Relaxed surfaces of AgGa5Se8 (P-42m)

Miller indices refer to the conventional cell with roughly a = 5.6 Å, c = 11.8 Å. A slab's termination, or an adsorbate's site, needn't be the most stable one. Unless it was free, the lattice is the bulk crystal's, which may come from another functional.

A (102) slab (3 Ag, 15 Ga and 24 Se atoms), relaxed in r2SCAN+rVV10 with the first 14 atoms held:
42
Lattice="5.4485 0 0 0 15.8679 0 0 0 24.5332" pbc="T T F"
Se 4.185 0.508 11.161
Se 3.968 4.527 11.182
Ga 2.724 2.5 11.304
Ga 2.724 14.448 11.348
Ga 2.724 10.527 11.392
Se 3.968 8.5 11.514
Se 4.185 12.519 11.535
Ga 0 0.63 13.284
Se 1.481 2.494 13.335
Ag 0 4.643 13.328
Se 1.481 6.792 13.322
Se 1.264 14.37 13.284
Ga 0 8.656 13.372
Se 1.264 10.783 13.373
Se 3.867 0.505 6.762
Se 3.89 8.237 6.791
Se 4.135 4.4 7.228
Se 4.314 12.528 7.354
Ga 3.008 2.399 7.782
Ga 2.914 6.571 7.883
Ga 3.156 14.438 7.883
Ag 5.018 8.543 9.098
Se 1.212 2.254 9.298
Se 1.506 10.498 9.309
Ga 0.029 4.434 9.362
Ga 0.031 12.322 9.425
Se 1.304 14.555 9.398
Se 1.301 6.412 9.553
Se 3.969 0.842 15.116
Se 4.116 12.605 15.091
Ga 2.801 14.662 15.257
Ga 2.691 10.528 15.356
Se 3.875 4.653 15.459
Ga 2.646 6.734 15.452
Se 4.222 8.711 15.519
Ga 0.467 12.666 16.68
Ag 0.324 1.264 16.874
Ga 0.273 4.877 16.98
Se 1.476 14.697 17.243
Se 1.252 7.004 17.323
Se 1.368 10.652 17.321
Se 1.228 3.172 18.117

A (102) slab (6 Ag, 30 Ga and 48 Se atoms), relaxed in r2SCAN+rVV10 with the first 42 atoms held:
84
Lattice="10.897 0 0 0 15.8679 0 0 0 26.2817" pbc="T T F"
Se 4.185 0.508 10.973
Se 9.633 0.508 10.973
Se 3.968 4.527 10.995
Se 9.416 4.527 10.995
Ga 2.724 2.5 11.117
Ga 8.173 2.5 11.117
Ga 2.724 10.527 11.204
Ga 8.173 10.527 11.204
Ga 2.724 14.448 11.161
Ga 8.173 14.448 11.161
Se 3.968 8.5 11.326
Se 9.416 8.5 11.326
Se 4.185 12.519 11.348
Se 9.633 12.519 11.348
Ga 0 0.63 13.097
Ga 5.449 0.63 13.097
Se 1.481 2.494 13.147
Se 6.929 2.494 13.147
Ag 0 4.643 13.141
Ag 5.449 4.643 13.141
Se 1.481 6.792 13.134
Se 6.929 6.792 13.134
Se 1.264 14.37 13.096
Se 6.712 14.37 13.096
Ga 0 8.656 13.185
Ga 5.449 8.656 13.185
Se 1.264 10.783 13.185
Se 6.712 10.783 13.185
Se 4.185 12.634 14.934
Se 9.633 12.634 14.934
Se 3.968 0.786 14.955
Se 9.416 0.786 14.955
Ga 2.724 10.706 15.121
Ga 8.173 10.706 15.121
Ga 2.724 14.627 15.077
Ga 8.173 14.627 15.077
Ga 2.724 6.785 15.165
Ga 8.173 6.785 15.165
Se 3.968 4.758 15.287
Se 9.416 4.758 15.287
Se 4.185 8.778 15.308
Se 9.633 8.778 15.308
Se 3.988 0.73 6.774
Se 4.301 12.604 7.185
Se 9.696 13.007 7.201
Se 8.571 1.326 7.551
Se 5.376 6.401 7.557
Ga 3.281 14.617 7.717
Ga 3.284 2.773 7.845
Ga 8.497 14.874 7.904
Se 1.399 6.072 8.471
Ga 3.806 5.138 8.601
Se 6.94 2.184 9.029
Se 6.963 10.467 9.149
Se 1.502 10.578 9.119
Se 1.233 2.156 9.19
Ag 5.452 8.269 9.189
Ga 5.494 12.33 9.219
Ga 0.012 12.457 9.2
Se 1.35 14.592 9.217
Se 6.606 14.536 9.367
Ga 0.365 4.347 9.588
Ag 0.558 8.164 9.709
Ag 6.007 1.121 16.573
Ga 5.813 4.939 16.693
Se 1.158 10.618 16.915
Ag 0.003 1.016 17.093
Se 6.682 7.129 17.092
Se 6.798 10.562 17.065
Ga 5.461 12.697 17.081
Ga 0.045 12.824 17.063
Se 1.514 14.687 17.132
Se 6.951 14.576 17.163
Se 1.491 7.101 17.253
Ga 9.255 4.148 17.68
Se 6.848 3.214 17.811
Ga 8.733 6.512 18.437
Ga 3.048 10.28 18.377
Ga 8.729 10.536 18.564
Se 10.824 2.884 18.725
Se 3.123 7.96 18.731
Se 4.248 12.147 19.081
Se 9.75 12.55 19.096
Se 9.437 8.556 19.508

A (102) slab (5 Ag, 25 Ga and 40 Se atoms), relaxed in r2SCAN+rVV10 with the first 28 atoms held:
70
Lattice="5.4485 0 0 0 15.8679 0 0 0 32.4543" pbc="T T F"
Ga 0 0.63 13.284
Se 1.481 2.494 13.335
Ag 0 4.643 13.328
Se 1.481 6.792 13.322
Se 1.264 14.37 13.284
Ga 0 8.656 13.372
Se 1.264 10.783 13.373
Se 3.968 0.786 15.143
Se 4.185 12.634 15.121
Ga 2.724 10.706 15.308
Ga 2.724 14.627 15.265
Ga 2.724 6.785 15.352
Se 3.968 4.758 15.474
Se 4.185 8.778 15.496
Se 1.264 10.628 17.244
Ga 0 12.756 17.245
Ag 0 0.901 17.289
Se 1.481 3.05 17.282
Ga 0 4.914 17.332
Se 1.264 7.042 17.333
Se 1.481 14.62 17.295
Se 4.185 8.892 19.082
Se 3.968 12.912 19.103
Ga 2.724 10.885 19.225
Ga 2.724 3.044 19.313
Ga 2.724 6.964 19.269
Se 3.968 1.017 19.435
Se 4.185 5.036 19.456
Se 3.858 0.521 6.758
Se 3.784 8.266 6.774
Se 4.142 4.411 7.251
Se 4.331 12.548 7.31
Ga 3.056 2.391 7.861
Ga 2.907 6.554 7.886
Ga 3.192 14.455 7.908
Ag 5.053 8.507 9
Se 1.209 2.25 9.329
Se 1.502 10.476 9.281
Ga 0.023 4.419 9.381
Ga 0.052 12.332 9.369
Se 1.335 14.542 9.423
Se 1.289 6.405 9.561
Se 4.194 0.507 11.112
Se 3.927 4.514 11.185
Ga 2.72 2.473 11.346
Ga 2.681 10.483 11.376
Ga 2.752 14.445 11.405
Se 4.021 8.529 11.455
Se 4.189 12.492 11.462
Se 1.284 6.914 21.208
Ga 0.027 9.048 21.191
Se 1.429 10.952 21.207
Se 1.474 15.141 21.174
Ga 5.431 1.107 21.341
Se 1.26 3.263 21.268
Ag 5.3 13.123 21.425
Se 4.122 5.128 22.994
Se 3.985 9.248 23.03
Ga 2.682 3.059 23.246
Ga 2.819 7.202 23.157
Ga 2.584 15.119 23.343
Se 4.185 1.206 23.46
Se 3.757 13.005 23.483
Ga 0.467 5.196 24.578
Ag 0.355 9.633 24.799
Ga 0.204 13.269 24.929
Se 1.367 3.181 25.218
Se 1.502 7.214 25.157
Se 1.179 15.4 25.21
Se 1.148 11.569 26.096
